Relaxed structures from a DFT study of antisite disorder in NbSi2 (P6222); long-range order parameter 0.76, where 1 is ordered and 0 random

They can include metastable forms, forms that only their symmetry keeps from distorting, and reference structures, such as a clean host or a free molecule. Many lattices were held, and may come from another functional. Learned potentials proposed many of the starting structures, and made any amorphous part.

A periodic cell (63 Nb and 126 Si atoms), relaxed in PBEsol with the lattice free:
189
Lattice="-12.0227 4.1576 0.0169 2.4219 4.1523 -13.3753 -7.1861 -12.4215 -6.6625" pbc="T T T"
Nb -5.99 -6.168 -18.87
Si -13.019 -4.8 -18.905
Si -15.532 -3.204 -18.865
Si -10.332 -5.803 -18.787
Si -8.152 -4.642 -18.839
Si -11.908 -5.542 -16.68
Nb -9.55 -4.159 -16.674
Nb -14.343 -4.036 -16.663
Si -11.94 -2.743 -16.668
Nb -14.421 -1.259 -16.668
Si -4.822 -1.242 -16.65
Nb -7.153 -8.299 -16.607
Si -9.609 -6.956 -16.63
Si -4.737 -6.944 -16.623
Si -7.145 -5.442 -16.614
Nb -4.833 -4.019 -16.582
Si -2.425 -2.673 -16.64
Si -9.443 -1.281 -16.574
Nb -11.909 0.04 -16.623
Si -7.157 -2.563 -16.519
Si -8.201 1.857 -14.801
Si -5.689 0.59 -14.631
Nb -13.153 -6.241 -14.539
Si -3.288 -3.58 -14.471
Si -13.069 -3.455 -14.524
Nb -10.69 -2.047 -14.482
Si -13.076 -0.638 -14.453
Si -6.048 3.444 -14.54
Si -10.792 3.56 -14.495
Si -5.898 -7.657 -14.404
Si -10.714 -7.539 -14.433
Nb -8.339 -6.218 -14.428
Si -6.027 -4.864 -14.401
Si -15.527 -4.794 -14.423
Si -10.821 -4.804 -14.38
Si -8.362 -3.474 -14.388
Si -3.507 -0.615 -14.421
Si -10.695 0.663 -14.407
Si -1.071 0.71 -14.44
Nb -3.57 2.093 -14.447
Nb -13.139 2.162 -14.432
Nb 1.278 2.188 -14.387
Si -8.444 -8.945 -14.333
Nb -3.588 -6.214 -14.35
Si -5.535 -2.31 -14.321
Nb -7.829 -0.795 -14.208
Nb -8.439 3.877 -13.113
Si -8.67 6.524 -12.618
Nb -13.151 -2.04 -12.359
Nb -5.97 1.893 -12.354
Si -5.703 4.567 -12.403
Si -10.76 -3.426 -12.251
Si -13.151 0.645 -12.265
Si -8.439 1.298 -12.309
Si -5.927 -8.964 -12.191
Si -8.509 -7.703 -12.163
Nb -15.59 -6.243 -12.23
Nb -5.944 -6.249 -12.201
Si -8.313 -4.903 -12.192
Nb -13.157 -4.829 -12.216
Si -3.537 -4.782 -12.228
Si -15.592 -3.531 -12.182
Nb -3.598 -2.108 -12.239
Si -5.961 -0.845 -12.194
Si -1.175 -0.617 -12.203
Si -3.599 0.634 -12.238
Nb -1.173 2.108 -12.218
Nb -10.913 2.194 -12.225
Si -3.526 3.41 -12.2
Si 1.169 3.562 -12.195
Si -10.921 4.796 -12.187
Si -1.205 4.805 -12.19
Si -13.193 -7.516 -12.134
Nb -10.734 -6.236 -12.137
Si -5.983 -3.564 -12.104
Nb -10.353 -0.489 -12.074
Nb -8.322 -2.28 -12.013
Nb -7.188 5.708 -10.721
Si -14.408 -1.462 -10.276
Si -7.259 3.015 -10.313
Si -4.939 1.234 -10.159
Si -9.69 -9.611 -10.058
Si -4.816 -7.018 -10.064
Nb -7.282 -0.079 -10.097
Si -7.079 -11.099 -10
Si -14.341 -6.882 -9.979
Si -7.138 -5.535 -9.967
Nb -9.488 -4.217 -9.966
Si -2.312 -2.789 -9.998
Nb -11.967 -2.727 -10.009
Si -4.778 -1.347 -9.978
Nb -12.008 0.048 -9.955
Si -9.65 1.372 -10.012
Si 0.044 1.353 -9.971
Si -2.369 2.813 -10.001
Si -12.012 2.877 -9.956
Nb -4.753 4.084 -10.01
Nb -9.626 4.178 -10.008
Si -9.499 6.924 -9.97
Nb -7.187 -8.353 -9.905
Si -9.584 -7.008 -9.927
Si -16.822 -5.537 -9.948
Si -11.947 -5.474 -9.912
Nb -4.692 -4.244 -9.896
Si -7.104 -2.896 -9.863
Nb -2.417 0.056 -9.933
Nb -11.989 -8.237 -9.85
Nb -14.43 -4.102 -9.816
Si -9.586 -1.465 -9.824
Si -3.868 1.973 -8.173
Si -15.69 -2.593 -7.982
Nb -13.718 -0.801 -8.014
Si -8.25 4.873 -7.955
Si -6.065 0.63 -7.907
Si -15.507 -7.654 -7.757
Si -10.822 -4.753 -7.752
Si -3.54 -3.122 -7.818
Si -8.426 -0.642 -7.809
Si -3.637 -0.625 -7.769
Si -1.008 0.641 -7.761
Si -10.771 0.7 -7.764
Nb -8.337 2.069 -7.823
Si -6.06 3.512 -7.814
Si -6.58 -10.084 -7.744
Si -13.306 -8.968 -7.692
Si -8.686 -8.844 -7.744
Si -6.01 -7.586 -7.736
Si -10.801 -7.544 -7.691
Nb -13.185 -6.198 -7.722
Nb -8.363 -6.196 -7.727
Si -15.731 -5.039 -7.744
Si -6.09 -4.77 -7.71
Si -8.35 -3.461 -7.726
Nb -5.979 -2.028 -7.741
Nb -13.117 2.125 -7.694
Si -10.707 3.428 -7.718
Nb -10.76 6.208 -7.743
Nb -10.892 -10.296 -7.649
Si -13.04 -3.468 -7.642
Nb -10.77 -2.013 -7.623
Nb -3.821 -5.024 -6.083
Nb -4.057 3.111 -5.854
Si -13.664 0.523 -5.717
Si -6.397 1.921 -5.678
Si -6.051 -8.974 -5.57
Nb -15.503 -6.248 -5.551
Nb -8.381 -2.004 -5.575
Si -1.291 -0.549 -5.578
Si -8.649 0.657 -5.62
Si -8.363 3.542 -5.627
Si -8.455 -7.556 -5.468
Si -13.165 -7.467 -5.468
Nb -6.147 -6.253 -5.459
Nb -10.767 -6.155 -5.49
Si -13.11 -4.793 -5.473
Si -8.351 -4.74 -5.547
Si -10.864 -3.468 -5.528
Si -6.032 -3.461 -5.482
Nb -3.646 -1.954 -5.486
Si -5.984 -0.673 -5.518
Si -10.825 -0.647 -5.484
Si -3.482 0.691 -5.492
Si -11.531 1.81 -5.548
Nb -1.115 2.04 -5.495
Si -10.788 4.785 -5.547
Si -15.637 -3.48 -5.445
Nb -13.177 -2.08 -5.418
Si -12.54 -0.313 -3.595
Si -14.721 -1.357 -3.51
Si -9.457 1.642 -3.525
Nb -9.549 -4.007 -3.391
Si -7.158 -2.694 -3.358
Si -9.563 -1.258 -3.414
Nb -7.216 0.098 -3.357
Si -4.788 1.497 -3.377
Nb -4.808 -4.069 -3.253
Si -12.025 -2.912 -3.29
Si -2.43 -2.784 -3.296
Si -4.798 -1.216 -3.263
Si -7.145 2.822 -3.291
Si -11.886 2.852 -3.325
Nb -9.527 4.198 -3.336
Nb -2.314 -0.027 -3.243
Si -11.116 0.735 -2.081
Si -3.663 -0.609 -1.056
Nb -8.528 2.04 -1.069
Si -10.818 3.816 -1.137
Si -6.092 0.741 -1.024
Si -1.286 0.685 -1.007

A periodic cell (63 Nb and 126 Si atoms), relaxed in PBEsol with the lattice free:
189
Lattice="-2.3893 4.2238 13.4039 12.0374 -4.1069 6.6814 7.232 12.4684 0.0765" pbc="T T T"
Si 1.169 0.765 1.131
Nb 3.612 2.112 1.154
Si 3.661 4.918 1.23
Si 6.046 9.037 1.192
Nb 8.443 10.487 1.191
Nb 6.091 6.161 1.286
Si 4.859 -1.362 3.314
Si 7.384 2.624 3.307
Si 9.663 6.898 3.271
Si 9.682 9.702 3.334
Nb 2.382 0.035 3.374
Nb 7.181 -0.013 3.359
Si -0.02 1.45 3.356
Si 4.783 1.362 3.387
Si 2.439 2.887 3.351
Nb 4.799 4.15 3.445
Si 2.428 5.508 3.381
Si 4.95 6.863 3.457
Nb 11.977 8.244 3.498
Nb 7.235 8.351 3.496
Nb 4.79 9.634 3.519
Si 7.2 11.137 3.469
Nb 7.519 5.307 3.821
Si 10.899 -0.464 5.532
Si 8.442 0.877 5.515
Si 8.501 3.586 5.536
Si 1.254 4.918 5.533
Nb 8.505 -1.823 5.644
Si 5.968 -0.548 5.589
Si 3.669 0.736 5.575
Nb 1.294 2.112 5.604
Nb 6.012 2.212 5.561
Si 3.526 3.583 5.62
Si 10.881 4.863 5.588
Nb 3.54 6.303 5.595
Nb 13.111 6.261 5.614
Si 5.676 7.918 5.642
Si 8.487 9.234 5.592
Si 13.038 9.225 5.61
Nb 10.799 10.472 5.645
Nb 10.846 2.219 5.7
Si 13.063 3.661 5.659
Si 5.843 4.929 5.719
Si 7.892 6.842 5.726
Si 10.729 7.718 5.68
Nb 15.258 8.036 5.724
Si 8.345 11.902 5.678
Si 6.031 13.313 5.693
Si 3.399 9.108 5.785
Nb 5.949 10.562 5.889
Nb 10.921 -1.91 7.701
Si 6.003 0.767 7.75
Nb 1.204 6.36 7.749
Si 8.516 -0.476 7.813
Si 13.352 -0.536 7.778
Si 10.787 0.778 7.837
Nb 3.625 2.16 7.792
Nb 8.453 2.228 7.762
Nb 13.316 2.188 7.845
Si 1.205 3.629 7.812
Si 6.102 3.6 7.786
Si 3.537 4.917 7.803
Si 8.47 4.965 7.778
Nb 10.86 6.307 7.849
Nb 15.697 6.278 7.832
Si 13.367 7.691 7.834
Si 15.761 3.429 7.883
Si 10.942 3.596 7.865
Si 13.238 4.893 7.852
Nb 6.003 6.4 7.853
Si 3.589 7.638 7.87
Si 8.545 7.731 7.883
Si 18.123 7.722 7.899
Si 6.103 9.036 7.911
Si 10.843 9.064 7.855
Nb 8.5 10.45 7.892
Nb 13.314 10.492 7.867
Si 10.976 11.879 7.86
Si 8.506 13.21 7.898
Si 15.777 9.218 8.001
Si 4.179 10.814 7.975
Si 6.332 12.001 7.961
Nb 6.148 14.585 8.082
Nb 7.219 0.106 9.991
Nb 12.12 0.146 9.955
Si 4.896 1.417 10.039
Si 9.671 1.361 10.031
Si 2.513 2.803 10.034
Si 7.184 2.81 9.967
Si 12.063 2.9 10.043
Nb 4.788 4.219 9.967
Nb 9.611 4.164 10.017
Si 2.33 5.522 10.005
Si 7.265 5.495 9.963
Si 12.049 5.557 10.03
Si 9.676 7.015 10.036
Nb 12.101 8.394 10.046
Nb 9.604 -1.43 10.096
Si 0.014 3.539 10.062
Nb 14.413 4.22 10.101
Si 14.476 7.018 10.066
Nb 7.238 8.338 10.082
Si 9.725 9.695 10.08
Si 14.467 9.695 10.133
Si 7.274 11.083 10.096
Si 12.106 11.194 10.117
Nb 4.957 12.493 10.143
Nb 9.757 12.529 10.05
Si 4.852 6.836 10.216
Nb 16.875 8.305 10.158
Si 5.019 9.829 10.202
Si 7.32 13.575 10.205
Si 2.756 7.992 10.679
Si 6.031 5.051 12.094
Si 8.526 11.712 12.099
Si 8.588 0.644 12.198
Si 5.368 2.554 12.208
Si 8.282 3.362 12.161
Si 3.28 3.864 12.191
Si 10.837 4.86 12.162
Si 1.032 5.009 12.17
Nb 8.449 6.256 12.185
Si 10.781 7.76 12.199
Nb 11.003 -0.566 12.341
Nb 10.828 2.22 12.28
Si 13.137 3.611 12.266
Si -1.245 3.667 12.305
Nb 13.131 6.343 12.283
Si 6.127 7.753 12.339
Si 8.547 8.956 12.302
Si 13.274 9.066 12.342
Si 3.682 9.531 12.266
Nb 8.397 14.701 12.269
Si 15.531 7.658 12.379
Si 1.095 7.882 12.447
Nb 10.903 10.481 12.366
Si 13.264 11.912 12.354
Nb 2.811 11.977 12.393
Si 6.05 13.213 12.435
Si 10.663 13.165 12.382
Nb 6.231 10.409 12.458
Nb 15.566 10.408 12.462
Si 3.431 6.359 12.815
Si 8.191 4.72 14.183
Si 11.055 6.237 14.157
Si 6.201 0.837 14.336
Nb 3.609 2.279 14.283
Nb 5.913 6.186 14.374
Nb 8.219 12.477 14.435
Si 8.632 -0.56 14.477
Si 1.216 3.494 14.538
Si 10.927 3.606 14.477
Si 13.604 4.943 14.542
Si 8.273 9.864 14.55
Si 10.952 0.879 14.61
Nb 8.532 2.216 14.602
Si 6.063 3.464 14.565
Si 3.476 4.852 14.648
Si 13.362 7.745 14.572
Si 5.899 8.896 14.612
Si 10.954 9.042 14.605
Nb 13.33 10.464 14.588
Si 5.789 11.866 14.61
Si 8.598 7.024 14.678
Si 3.696 7.768 14.724
Si 15.703 9.165 14.682
Si 10.924 11.993 14.671
Si 11.988 5.578 16.64
Nb 14.557 6.368 16.558
Nb 7.456 8.259 16.633
Nb 12.017 13.754 16.648
Si 7.032 2.57 16.666
Si 12.213 3.09 16.724
Si 9.787 3.61 16.674
Nb 7.669 5.066 16.692
Nb 14.59 12.475 16.734
Si 9.75 1.183 16.802
Si 14.583 9.499 16.805
Si 9.696 9.7 16.751
Si 12.116 11.08 16.82
Si 16.836 11.124 16.849
Si 9.813 6.786 16.907
Nb 12.115 8.34 16.875
Si 13.152 9.708 18.806
Nb 10.862 2.35 18.921
Si 12.748 6.462 18.898
Si 8.354 0.789 19
Si 10.72 5.025 19.002
Nb 15.693 10.614 19.069

A periodic cell (63 Nb and 126 Si atoms), relaxed in PBEsol with the lattice free:
189
Lattice="-4.7718 0.0571 13.3326 11.9667 -4.1629 6.6619 7.1563 12.5052 0.0542" pbc="T T T"
Si 5.853 9.063 1.024
Si 1.089 0.687 1.12
Nb 3.522 2.118 1.094
Si 3.465 4.826 1.082
Nb 8.257 10.488 1.094
Si 7.073 2.82 3.176
Nb 7.248 8.465 3.163
Si 4.716 -0.982 3.327
Nb 2.358 0.144 3.341
Si 0.006 1.424 3.344
Si 4.74 1.495 3.307
Si 2.376 2.916 3.321
Nb 4.779 4.21 3.283
Si 8.954 4.567 3.269
Si 2.373 5.533 3.315
Si 4.699 7.155 3.272
Si 9.75 7.17 3.337
Si 6.883 5.814 3.395
Si 4.772 9.812 3.366
Si 9.423 10.005 3.413
Si 7.139 11.284 3.356
Si 11.832 9.099 3.555
Nb 10.97 4.812 4.714
Si 5.93 -0.615 5.525
Si -0.957 0.613 5.54
Si 3.642 0.732 5.545
Nb 1.206 2.137 5.55
Nb 6.031 2.134 5.535
Si 3.552 3.552 5.533
Nb 8.487 6.227 5.456
Nb 3.585 6.281 5.501
Nb 6.099 7.607 5.498
Si 8.431 9.023 5.529
Nb 8.374 -2.067 5.561
Si 1.201 -0.631 5.551
Si 8.274 0.62 5.577
Si 13.233 3.596 5.649
Si 1.276 4.861 5.601
Si 6.05 4.851 5.551
Nb 13.337 6.307 5.649
Si 10.862 7.609 5.607
Si 3.674 9.025 5.57
Si 13.217 8.982 5.583
Nb 5.995 10.478 5.623
Nb 10.755 10.474 5.587
Nb 10.773 -0.073 5.8
Si 8.551 3.577 5.789
Si 15.698 7.605 5.777
Si 11.007 2.479 5.992
Nb 5.955 -2.068 7.717
Si 8.493 -0.76 7.735
Si 5.691 0.608 7.711
Si 7.786 1.9 7.662
Nb -1.224 2.102 7.687
Si 5.921 3.569 7.743
Si 8.363 7.682 7.725
Nb 10.75 -2.07 7.843
Si 3.58 -0.663 7.768
Si 13.05 -0.628 7.777
Si 1.147 0.705 7.753
Nb 3.556 2.124 7.752
Nb 13.062 2.074 7.77
Si 15.49 3.423 7.766
Si 1.244 3.512 7.79
Si 12.897 4.772 7.798
Si 3.527 4.854 7.759
Si 15.125 5.917 7.836
Nb 5.98 6.214 7.829
Nb 1.198 6.263 7.785
Nb 10.77 6.313 7.833
Si 3.677 7.662 7.753
Si 17.944 7.723 7.825
Si 5.911 9.006 7.766
Si 10.693 9.017 7.827
Nb 3.596 10.429 7.839
Nb 8.365 10.444 7.79
Si 6.019 11.878 7.842
Si 8.342 4.978 7.911
Si 13.172 7.744 7.854
Si 15.465 9.064 7.904
Si 10.707 3.646 7.977
Si 10.681 0.755 8.107
Nb 7.232 0.175 9.735
Si -0.051 1.374 9.932
Si 7.24 2.973 9.933
Nb 7.156 8.367 9.915
Si 7.205 -2.575 10.026
Si 4.844 -1.236 9.993
Si 9.537 -1.25 10.008
Nb 2.35 0.042 9.962
Si 4.749 1.397 9.986
Si 9.497 1.645 9.968
Nb -0.005 4.188 9.98
Nb 4.791 4.172 9.965
Nb 14.338 4.283 9.963
Si 2.393 5.467 9.965
Si 11.959 5.621 10.04
Si 4.799 6.967 10.027
Si 14.423 7.126 10.015
Nb 2.398 8.304 9.981
Nb 11.981 8.423 10.044
Si 4.779 9.412 10.027
Si 9.573 9.773 10.04
Si 4.775 11.839 10.004
Nb 12.005 0.05 10.101
Si 2.444 2.878 10.068
Si 11.993 2.9 10.054
Si 9.491 7.058 10.057
Nb 16.733 8.464 10.126
Si 7.263 11.103 10.054
Nb 9.55 4.328 10.157
Si 7.138 5.689 10.152
Si 8.474 0.719 12.06
Nb 6.106 2.029 12.109
Nb 3.538 6.225 12.143
Nb 3.64 -2.028 12.205
Nb 6.524 -1.028 12.219
Si 1.17 -0.772 12.213
Si 10.762 -0.586 12.236
Si 3.753 0.622 12.198
Si -1.265 0.731 12.167
Nb 1.111 2.069 12.153
Nb 10.782 2.104 12.23
Si 8.308 3.399 12.231
Si -1.228 3.548 12.208
Si 13.204 3.502 12.225
Si 11.024 4.756 12.217
Si 1.267 4.862 12.165
Nb 13.21 6.284 12.238
Si 1.166 7.716 12.174
Nb 5.911 10.485 12.168
Si 3.547 11.971 12.238
Si 8.815 -2.368 12.284
Si 5.85 4.645 12.301
Si 8.761 5.911 12.331
Si 15.523 7.645 12.302
Nb 8.581 8.602 12.334
Si 3.785 8.931 12.282
Nb 6.218 7.275 12.388
Si 11.029 7.761 12.365
Si 13.176 8.971 12.471
Nb 3.561 3.233 12.739
Si 1.206 3.561 14.328
Si 3.542 7.567 14.319
Si -1.235 -0.66 14.405
Si 8.342 -0.744 14.395
Si 6.004 0.512 14.374
Si 0.966 0.67 14.367
Si 10.722 0.663 14.431
Nb 8.366 2.021 14.403
Si 8.181 4.653 14.447
Si 13.108 4.812 14.429
Nb 10.69 6.102 14.367
Nb 1.079 6.37 14.389
Si 10.805 3.45 14.473
Si 3.235 5.031 14.466
Si 8.481 -3.508 14.619
Si 3.591 -0.946 14.568
Si 5.789 3.138 14.576
Si 13.005 7.6 14.589
Nb 8.233 10.51 14.6
Nb 5.973 -2.134 14.725
Si 3.773 1.573 14.725
Nb 5.745 5.763 14.726
Si 8.062 7.614 14.663
Nb 5.775 8.878 14.69
Nb 10.569 8.766 14.829
Si 7.731 6.062 16.445
Nb 7.274 0.054 16.609
Nb 2.334 0.209 16.594
Si 9.595 1.344 16.627
Si 7.253 2.715 16.631
Si 12 5.434 16.612
Si 14.254 6.898 16.64
Si 9.607 -1.289 16.662
Si 11.967 2.848 16.664
Nb 9.549 4.167 16.672
Si 7.324 -2.691 16.788
Si 9.989 7.092 16.788
Si 9.478 9.979 16.791
Si 4.789 -0.684 16.857
Si 11.915 9.251 16.94
Nb 4.815 2.1 17.209
Si 8.546 0.677 18.819
Nb 13.203 6.346 18.843
Si 6.063 -3.313 18.918
Nb 8.414 -2.002 18.93
Nb 10.756 2.14 18.868
Si 10.89 4.918 18.859
